Relaxed structures: In0.4375Ga0.5625As/In0.625Ga0.375As0.5P0.5 on In0.375Al0.625As(001)

Each layer is strained to the substrate's lattice, and an alloy is one quasirandom cell.

A superlattice of the two layers (As36Ga25In23P12), relaxed in r2SCAN:
96
Lattice="8.235 0 0 0 8.235 0 0 0 35.0038" pbc="T T T"
In 8.184 0.009 0.718
Ga 4.171 0.05 0.737
Ga 4.161 4.063 0.743
In 8.195 4.101 0.7
As 2.154 4.186 2.137
As 2.149 8.161 2.15
As 6.087 0.031 2.293
As 6.081 4.08 2.262
Ga 2.116 6.161 3.59
Ga 6.127 6.157 3.619
In 2.095 2.068 3.67
Ga 6.127 2.073 3.695
As 0.006 6.094 4.935
As 8.129 2.147 5.098
As 4.117 6.175 5.069
As 4.214 2.054 5.214
Ga 4.14 4.157 6.514
Ga 8.194 4.167 6.494
Ga 4.153 8.191 6.525
In 8.203 8.189 6.525
As 2.061 4.125 7.839
As 2.17 -0.001 7.936
As 6.154 4.228 7.952
As 6.067 8.132 8.047
In 2.13 2.089 9.493
In 6.119 2.086 9.5
In 2.118 6.152 9.491
Ga 6.117 6.158 9.49
As 8.13 6.164 10.866
As 0.009 2.071 10.993
As 4.223 6.162 11.081
As 4.123 2.068 11.21
Ga 4.156 4.159 12.537
In 8.198 4.163 12.535
Ga 4.154 8.19 12.549
In 8.208 8.19 12.494
As 2.166 4.238 13.961
As 2.137 8.117 13.973
As 6.065 4.132 14.071
As 6.107 8.221 14.064
In 2.1 2.071 15.429
Ga 6.125 2.061 15.425
Ga 2.101 6.165 15.472
Ga 6.134 6.175 15.475
As 8.119 2.172 16.834
As 8.228 6.072 16.825
As 4.122 6.25 16.919
As 4.227 1.984 16.95
In 8.199 0.014 18.292
Ga 4.169 0.002 18.378
Ga 8.15 4.105 18.357
In 4.189 4.119 18.458
As 2.134 0.106 19.746
As 1.922 4.016 19.79
P 6.309 4.125 19.9
As 6.119 8.219 19.875
Ga 6.207 2.087 21.224
Ga 6.249 6.138 21.235
In 1.99 6.2 21.227
Ga 2.034 2.039 21.252
P 4.128 2.086 22.488
P 8.224 1.964 22.585
As 4.217 6.146 22.597
P 8.132 6.268 22.681
Ga 8.164 0.021 24.006
In 4.174 0.07 24.06
In 4.126 4.042 24.114
In 8.218 4.093 24.062
As 1.927 0.017 25.463
P 6.305 0.034 25.484
P 2.046 4.099 25.563
P 6.183 4.098 25.584
In 6.213 6.206 27.007
In 6.254 2.043 27.051
In 1.978 2.081 27.099
In 2.026 6.155 27.054
As 4.141 1.952 28.572
As 4.134 6.287 28.605
P 8.205 2.17 28.66
As 8.218 6.062 28.69
Ga 4.142 0.024 30.072
In 8.222 0.06 30.075
Ga 8.165 4.042 30.129
In 4.185 4.101 30.062
As 2.168 0.105 31.515
As 1.989 4.007 31.498
As 6.079 0.012 31.584
P 6.246 4.091 31.583
Ga 6.189 6.123 32.894
Ga 2.103 2.062 32.99
Ga 6.153 2.097 32.959
In 2.055 6.169 32.956
P -0.001 2.044 34.197
P 8.11 6.182 34.256
P 4.138 2.077 34.365
As 4.245 6.155 34.412
